Relaxed structures: Mg2C

In Mg2C, one Mg atom in 32 was replaced by Mn, Cd or Sn. All runs used one cell of 48 atoms, in which the atoms and the lattice relaxed.

Mg2C (Fm-3m), relaxed in r2SCAN+rVV10:
{"group": "Fm-3m", "cell": {"a": 5.415}, "sites": [["C", "4a", 0, 0, 0], ["Mg", "8c", 0.25, 0.25, 0.25]]}

Mn substituting for Mg in Mg2C (Fm-3m), 1 in 32, spin-polarized, relaxed in r2SCAN:
{"group": "I-43m", "cell": {"a": 10.832}, "sites": [["C", "8c", 0.1243, 0.1243, 0.8757], ["C", "24g", 0.1251, 0.3748, 0.6252], ["Mg", "6b", 0, 0, 0.5], ["Mg", "8c", 0.2495, 0.2495, 0.7505], ["Mg", "12d", 0, 0.25, 0.5], ["Mg", "12e", 0, 0, 0.2479], ["Mg", "24g", 0.0007, 0.2501, 0.2501], ["Mn", "2a", 0, 0, 0]]}

Mn substituting for Mg in Mg2C (Fm-3m), 1 in 32, spin-polarized, relaxed in PBEsol:
{"group": "I-43m", "cell": {"a": 10.825}, "sites": [["C", "8c", 0.1227, 0.1227, 0.8773], ["C", "24g", 0.125, 0.3746, 0.6254], ["Mg", "6b", 0, 0, 0.5], ["Mg", "8c", 0.2485, 0.2485, 0.7515], ["Mg", "12d", 0, 0.25, 0.5], ["Mg", "12e", 0, 0, 0.2469], ["Mg", "24g", 0.0018, 0.25, 0.25], ["Mn", "2a", 0, 0, 0]]}

Mn substituting for Mg in Mg2C (Fm-3m), 1 in 32, spin-polarized, relaxed in r2SCAN+rVV10:
{"group": "I-43m", "cell": {"a": 10.816}, "sites": [["C", "8c", 0.1243, 0.1243, 0.8757], ["C", "24g", 0.1251, 0.3748, 0.6252], ["Mg", "6b", 0, 0, 0.5], ["Mg", "8c", 0.2494, 0.2494, 0.7506], ["Mg", "12d", 0, 0.25, 0.5], ["Mg", "12e", 0, 0, 0.2479], ["Mg", "24g", 0.0008, 0.2501, 0.2501], ["Mn", "2a", 0, 0, 0]]}

Cd substituting for Mg in Mg2C (Fm-3m), 1 in 32, relaxed in r2SCAN:
{"group": "I-43m", "cell": {"a": 10.868}, "sites": [["C", "8c", 0.1304, 0.1304, 0.8696], ["C", "24g", 0.1243, 0.1243, 0.3743], ["Cd", "2a", 0, 0, 0], ["Mg", "6b", 0, 0, 0.5], ["Mg", "8c", 0.2469, 0.2469, 0.2469], ["Mg", "12d", 0, 0.25, 0.5], ["Mg", "12e", 0, 0, 0.2505], ["Mg", "24g", 0.003, 0.2507, 0.7493]]}

Cd substituting for Mg in Mg2C (Fm-3m), 1 in 32, relaxed in PBEsol:
{"group": "I-43m", "cell": {"a": 10.868}, "sites": [["C", "8c", 0.1299, 0.1299, 0.8701], ["C", "24g", 0.1244, 0.1244, 0.3743], ["Cd", "2a", 0, 0, 0], ["Mg", "6b", 0, 0, 0.5], ["Mg", "8c", 0.247, 0.247, 0.247], ["Mg", "12d", 0, 0.25, 0.5], ["Mg", "12e", 0, 0, 0.2502], ["Mg", "24g", 0.0028, 0.2506, 0.7494]]}

Cd substituting for Mg in Mg2C (Fm-3m), 1 in 32, relaxed in r2SCAN+rVV10:
{"group": "I-43m", "cell": {"a": 10.852}, "sites": [["C", "8c", 0.1303, 0.1303, 0.8697], ["C", "24g", 0.1243, 0.1243, 0.3743], ["Cd", "2a", 0, 0, 0], ["Mg", "6b", 0, 0, 0.5], ["Mg", "8c", 0.2469, 0.2469, 0.2469], ["Mg", "12d", 0, 0.25, 0.5], ["Mg", "12e", 0, 0, 0.2504], ["Mg", "24g", 0.0029, 0.2507, 0.7493]]}

Sn substituting for Mg in Mg2C (Fm-3m), 1 in 32, spin-polarized, relaxed in r2SCAN:
{"group": "I-43m", "cell": {"a": 10.873}, "sites": [["C", "8c", 0.123, 0.123, 0.877], ["C", "24g", 0.1252, 0.3744, 0.6256], ["Mg", "6b", 0, 0, 0.5], ["Mg", "8c", 0.2497, 0.2497, 0.2497], ["Mg", "12d", 0, 0.25, 0.5], ["Mg", "12e", 0, 0, 0.2573], ["Mg", "24g", 0.0021, 0.2513, 0.2513], ["Sn", "2a", 0, 0, 0]]}

Sn substituting for Mg in Mg2C (Fm-3m), 1 in 32, spin-polarized, relaxed in PBEsol:
{"group": "I-43m", "cell": {"a": 10.875}, "sites": [["C", "8c", 0.1227, 0.1227, 0.8773], ["C", "24g", 0.1251, 0.3744, 0.6256], ["Mg", "6b", 0, 0, 0.5], ["Mg", "8c", 0.2498, 0.2498, 0.2498], ["Mg", "12d", 0, 0.25, 0.5], ["Mg", "12e", 0, 0, 0.2573], ["Mg", "24g", 0.0022, 0.2512, 0.2512], ["Sn", "2a", 0, 0, 0]]}

Sn substituting for Mg in Mg2C (Fm-3m), 1 in 32, spin-polarized, relaxed in r2SCAN+rVV10:
{"group": "I-43m", "cell": {"a": 10.857}, "sites": [["C", "8c", 0.123, 0.123, 0.877], ["C", "24g", 0.1252, 0.3744, 0.6256], ["Mg", "6b", 0, 0, 0.5], ["Mg", "8c", 0.2498, 0.2498, 0.2498], ["Mg", "12d", 0, 0.25, 0.5], ["Mg", "12e", 0, 0, 0.2573], ["Mg", "24g", 0.0021, 0.2513, 0.2513], ["Sn", "2a", 0, 0, 0]]}
